Relaxed structures: Pm-3m SrMg(110) on P63/mmc Ti2AlN(0001)

5 cells of SrMg(110) on 16 of Ti2AlN(0001), with [1-10] along [11-20]; the film is strained by +0.7% and −1.4% in the plane and +0.4% along its normal. The learned potential PET-MAD placed the film on the substrate, for up to three pairs of terminations. DFT then relaxed up to 6 Å on each side of the interface, with the rest of the substrate held and the rest of the film rigid, and the same atoms of each slab alone.

The interface (32 Al, 20 Mg, 32 N, 20 Sr and 64 Ti atoms), relaxed in r2SCAN+rVV10:
168
Lattice="5.9503 0 0 0 20.6123 0 0 0 38.4" pbc="T T F"
Al 0.001 1.715 7.625
Al 2.976 1.715 7.625
Al 1.489 4.291 7.625
Al 4.464 4.291 7.625
Al 0.001 6.868 7.625
Al 2.976 6.868 7.625
Al 1.489 9.444 7.625
Al 4.464 9.444 7.625
Al 0.001 12.021 7.625
Al 2.976 12.021 7.625
Al 1.489 14.597 7.625
Al 4.464 14.597 7.625
Al 0.001 17.174 7.625
Al 2.976 17.174 7.625
Al 1.489 19.75 7.625
Al 4.464 19.75 7.625
Ti 1.487 0.858 9.853
Ti 4.462 0.858 9.853
Ti 0 3.434 9.853
Ti 2.975 3.434 9.853
Ti 1.487 6.011 9.853
Ti 4.462 6.011 9.853
Ti 0 8.588 9.853
Ti 2.975 8.588 9.853
Ti 1.487 11.164 9.853
Ti 4.462 11.164 9.853
Ti 0 13.741 9.853
Ti 2.975 13.741 9.853
Ti 1.487 16.317 9.853
Ti 4.462 16.317 9.853
Ti 0 18.894 9.853
Ti 2.975 18.894 9.853
N 2.974 0.001 11.024
N 5.949 0.001 11.024
N 1.486 2.577 11.024
N 4.462 2.577 11.024
N 2.974 5.154 11.024
N 5.949 5.154 11.024
N 1.486 7.73 11.024
N 4.462 7.73 11.024
N 2.974 10.307 11.024
N 5.949 10.307 11.024
N 1.486 12.883 11.024
N 4.462 12.883 11.024
N 2.974 15.46 11.024
N 5.949 15.46 11.024
N 1.486 18.037 11.024
N 4.462 18.037 11.024
Ti 2.974 1.718 12.185
Ti 5.949 1.718 12.185
Ti 1.487 4.294 12.185
Ti 4.462 4.294 12.185
Ti 2.974 6.871 12.185
Ti 5.949 6.871 12.185
Ti 1.487 9.447 12.185
Ti 4.462 9.447 12.185
Ti 2.974 12.024 12.185
Ti 5.949 12.024 12.185
Ti 1.487 14.601 12.185
Ti 4.462 14.601 12.185
Ti 2.974 17.177 12.185
Ti 5.949 17.177 12.185
Ti 1.487 19.754 12.185
Ti 4.462 19.754 12.185
Al 1.488 0.859 14.392
Al 4.463 0.859 14.392
Al 0 3.435 14.392
Al 2.975 3.435 14.392
Al 1.488 6.012 14.392
Al 4.463 6.012 14.392
Al 0 8.588 14.392
Al 2.975 8.588 14.392
Al 1.488 11.165 14.392
Al 4.463 11.165 14.392
Al 0 13.742 14.392
Al 2.975 13.742 14.392
Al 1.488 16.318 14.392
Al 4.463 16.318 14.392
Al 0 18.895 14.392
Al 2.975 18.895 14.392
Ti 2.976 1.71 16.633
Ti 5.946 1.71 16.631
Ti 1.491 4.29 16.628
Ti 4.456 4.288 16.629
Ti 2.973 6.872 16.642
Ti 5.948 6.866 16.63
Ti 1.493 9.441 16.636
Ti 4.453 9.44 16.636
Ti 2.972 12.019 16.635
Ti 5.946 12.019 16.629
Ti 1.487 14.597 16.631
Ti 4.456 14.6 16.636
Ti 2.975 17.168 16.631
Ti 5.943 17.175 16.637
Ti 1.485 19.75 16.631
Ti 4.461 19.752 16.637
N 2.976 0.006 17.808
N 1.489 2.577 17.792
N 4.452 2.571 17.797
N 0 5.143 17.776
N 2.973 5.159 17.801
N 1.49 7.725 17.804
N 4.453 7.725 17.806
N 2.975 10.301 17.8
N 5.948 10.305 17.792
N 1.478 12.876 17.788
N 4.459 12.882 17.797
N 2.978 15.454 17.8
N 5.945 15.466 17.796
N 1.477 18.03 17.791
N 4.462 18.035 17.802
N 5.949 20.607 17.79
Ti 1.487 0.871 18.927
Ti 5.942 3.413 18.905
Ti 2.964 3.459 18.946
Ti 1.476 6.008 18.937
Ti 4.478 6.003 18.928
Ti 5.944 8.582 18.895
Ti 1.482 11.156 18.936
Ti 4.473 11.17 18.933
Ti 2.96 13.726 18.932
Ti 5.943 13.756 18.912
Ti 1.495 16.31 18.925
Ti 2.956 18.9 18.9
Ti 5.946 18.89 18.948
Ti 4.471 0.863 18.96
Ti 2.97 8.588 18.99
Ti 4.462 16.328 18.972
Mg 3.336 2.172 21.537
Mg 3.151 6.573 21.5
Mg 3.183 10.458 21.508
Mg 3.415 14.86 21.555
Mg 3.515 18.756 21.66
Sr 0.265 4.372 21.928
Sr 0.325 12.652 21.939
Sr 0.43 0.221 21.974
Sr 0.192 8.519 22
Sr 0.486 16.764 21.997
Sr 3.32 0.258 24.837
Sr 3.27 4.386 24.761
Sr 3.245 8.505 24.813
Sr 3.288 12.626 24.775
Mg 0.319 2.323 24.871
Mg 0.288 6.431 24.863
Mg 0.293 10.584 24.873
Mg 0.328 14.683 24.892
Sr 3.335 16.747 24.861
Mg 0.334 18.81 24.893
Sr 0.315 0.26 27.809
Sr 0.315 4.382 27.809
Sr 0.315 8.505 27.809
Sr 0.315 12.627 27.809
Sr 0.315 16.75 27.809
Mg 3.296 2.321 27.902
Mg 3.296 6.443 27.902
Mg 3.296 10.566 27.902
Mg 3.296 14.688 27.902
Mg 3.296 18.811 27.902
Mg 0.31 2.322 30.638
Mg 0.31 6.444 30.638
Mg 0.31 10.567 30.638
Mg 0.31 14.689 30.638
Mg 0.31 18.812 30.638
Sr 3.287 0.262 30.817
Sr 3.287 4.385 30.817
Sr 3.287 8.507 30.817
Sr 3.287 12.63 30.817
Sr 3.287 16.752 30.817

The strained slab of Pm-3m SrMg(110) alone (20 Mg and 20 Sr atoms), relaxed in r2SCAN+rVV10:
40
Lattice="5.9503 0 0 0 20.6123 0 0 0 22.4" pbc="T T F"
Sr 0.297 0.263 6.665
Sr 0.297 4.386 6.665
Sr 0.297 8.508 6.665
Sr 0.297 12.63 6.665
Sr 0.297 16.753 6.665
Mg 3.271 2.325 6.918
Mg 3.271 6.447 6.918
Mg 3.271 10.57 6.918
Mg 3.271 14.692 6.918
Mg 3.271 18.814 6.918
Mg 0.299 2.325 9.549
Mg 0.299 6.447 9.549
Mg 0.299 10.57 9.549
Mg 0.299 14.692 9.549
Mg 0.299 18.815 9.549
Sr 3.274 0.264 9.728
Sr 3.274 4.386 9.728
Sr 3.274 8.509 9.728
Sr 3.274 12.631 9.728
Sr 3.274 16.754 9.728
Sr 0.3 0.263 12.661
Sr 0.3 4.386 12.661
Sr 0.3 8.508 12.661
Sr 0.3 12.631 12.661
Sr 0.3 16.753 12.661
Mg 3.281 2.324 12.754
Mg 3.281 6.447 12.754
Mg 3.281 10.569 12.754
Mg 3.281 14.692 12.754
Mg 3.281 18.814 12.754
Mg 0.295 2.325 15.49
Mg 0.295 6.448 15.49
Mg 0.295 10.57 15.49
Mg 0.295 14.693 15.49
Mg 0.295 18.815 15.49
Sr 3.272 0.266 15.67
Sr 3.272 4.388 15.67
Sr 3.272 8.51 15.67
Sr 3.272 12.633 15.67
Sr 3.272 16.755 15.67

The interface (32 Al, 20 Mg, 32 N, 20 Sr and 64 Ti atoms), relaxed in r2SCAN+rVV10:
168
Lattice="5.9503 0 0 0 20.6123 0 0 0 36" pbc="T T F"
Ti 0.001 1.714 6.57
Ti 2.976 1.714 6.57
Ti 1.488 4.29 6.57
Ti 4.463 4.29 6.57
Ti 0.001 6.867 6.57
Ti 2.976 6.867 6.57
Ti 1.488 9.443 6.57
Ti 4.463 9.443 6.57
Ti 0.001 12.02 6.57
Ti 2.976 12.02 6.57
Ti 1.488 14.596 6.57
Ti 4.463 14.596 6.57
Ti 0.001 17.173 6.57
Ti 2.976 17.173 6.57
Ti 1.488 19.75 6.57
Ti 4.463 19.75 6.57
N 0 0.001 7.726
N 2.975 0.001 7.726
N 1.488 2.577 7.726
N 4.463 2.577 7.726
N 0 5.154 7.726
N 2.975 5.154 7.726
N 1.488 7.73 7.726
N 4.463 7.73 7.726
N 0 10.307 7.726
N 2.975 10.307 7.726
N 1.488 12.883 7.726
N 4.463 12.883 7.726
N 0 15.46 7.726
N 2.975 15.46 7.726
N 1.488 18.036 7.726
N 4.463 18.036 7.726
Ti 1.489 0.857 8.88
Ti 4.464 0.857 8.88
Ti 0.001 3.434 8.88
Ti 2.976 3.434 8.88
Ti 1.489 6.01 8.88
Ti 4.464 6.01 8.88
Ti 0.001 8.587 8.88
Ti 2.976 8.587 8.88
Ti 1.489 11.164 8.88
Ti 4.464 11.164 8.88
Ti 0.001 13.74 8.88
Ti 2.976 13.74 8.88
Ti 1.489 16.317 8.88
Ti 4.464 16.317 8.88
Ti 0.001 18.893 8.88
Ti 2.976 18.893 8.88
Al 0 1.718 11.1
Al 2.975 1.718 11.1
Al 1.488 4.294 11.1
Al 4.463 4.294 11.1
Al 0 6.871 11.1
Al 2.975 6.871 11.1
Al 1.488 9.447 11.1
Al 4.463 9.447 11.1
Al 0 12.024 11.1
Al 2.975 12.024 11.1
Al 1.488 14.6 11.1
Al 4.463 14.6 11.1
Al 0 17.177 11.1
Al 2.975 17.177 11.1
Al 1.488 19.753 11.1
Al 4.463 19.753 11.1
Ti 1.493 0.858 13.332
Ti 4.457 0.856 13.328
Ti 0.016 3.441 13.325
Ti 2.975 3.438 13.327
Ti 1.505 6.008 13.329
Ti 4.468 6.017 13.32
Ti 0.011 8.595 13.32
Ti 2.988 8.587 13.321
Ti 1.488 11.17 13.331
Ti 4.474 11.173 13.33
Ti 2.979 13.739 13.325
Ti 5.938 13.735 13.331
Ti 1.472 16.326 13.318
Ti 4.456 16.317 13.319
Ti 2.966 18.905 13.326
Ti 5.943 18.897 13.332
N 2.967 0.006 14.519
N 1.503 2.583 14.508
N 4.479 2.584 14.48
N 0.014 5.15 14.488
N 2.974 5.152 14.505
N 1.516 7.724 14.488
N 4.481 7.735 14.494
N 0.009 10.314 14.506
N 2.978 10.314 14.483
N 1.488 12.869 14.492
N 4.47 12.884 14.522
N 2.956 15.463 14.48
N 5.926 15.46 14.493
N 1.473 18.043 14.498
N 4.458 18.036 14.488
N 5.939 20.6 14.498
Ti 0.012 1.704 15.618
Ti 4.468 4.301 15.633
Ti 0.034 6.873 15.621
Ti 1.506 9.437 15.636
Ti 4.452 9.462 15.647
Ti 1.46 14.588 15.604
Ti 2.971 17.185 15.626
Ti 3.017 1.736 15.67
Ti 1.477 4.295 15.715
Ti 3.015 6.856 15.677
Ti 0.026 12.028 15.719
Ti 2.984 12.015 15.666
Ti 4.421 14.607 15.674
Ti 5.938 17.172 15.668
Ti 4.441 19.729 15.674
Ti 1.461 19.764 15.687
Al 5.883 8.636 17.73
Al 1.595 16.227 17.701
Al 5.723 3.227 17.8
Al 4.54 0.705 17.922
Al 1.619 1.072 17.874
Al 4.723 5.974 17.896
Al 1.658 10.955 17.927
Al 2.787 13.685 17.9
Al 5.839 13.926 17.944
Al 2.749 18.859 17.939
Al 2.964 3.614 17.976
Al 1.558 6.116 17.97
Al 3.034 8.495 17.974
Al 4.589 11.219 17.974
Al 4.399 16.385 17.981
Al 5.866 18.804 17.982
Mg 3.589 2.034 20.308
Mg 3.397 6.399 20.329
Mg 4.024 14.585 20.321
Mg 3.555 10.135 20.406
Mg 4.026 18.436 20.4
Sr 0.575 4.212 20.672
Sr 0.575 8.253 20.727
Sr 0.845 12.41 20.717
Sr 0.968 16.538 20.687
Sr 0.789 20.568 20.734
Sr 3.734 0.014 23.546
Sr 3.68 4.143 23.513
Sr 3.754 12.382 23.529
Mg 0.746 2.092 23.595
Mg 0.745 6.198 23.627
Sr 3.689 8.257 23.582
Mg 0.767 10.325 23.614
Mg 0.755 14.456 23.618
Sr 3.773 16.498 23.563
Mg 0.742 18.549 23.628
Sr 0.754 0.016 26.526
Sr 0.754 4.138 26.526
Sr 0.754 8.261 26.526
Sr 0.754 12.383 26.526
Sr 0.754 16.506 26.526
Mg 3.735 2.077 26.619
Mg 3.735 6.2 26.619
Mg 3.735 10.322 26.619
Mg 3.735 14.445 26.619
Mg 3.735 18.567 26.619
Mg 0.749 2.078 29.355
Mg 0.749 6.201 29.355
Mg 0.749 10.323 29.355
Mg 0.749 14.446 29.355
Mg 0.749 18.568 29.355
Sr 3.727 0.018 29.535
Sr 3.727 4.141 29.535
Sr 3.727 8.263 29.535
Sr 3.727 12.386 29.535
Sr 3.727 16.508 29.535
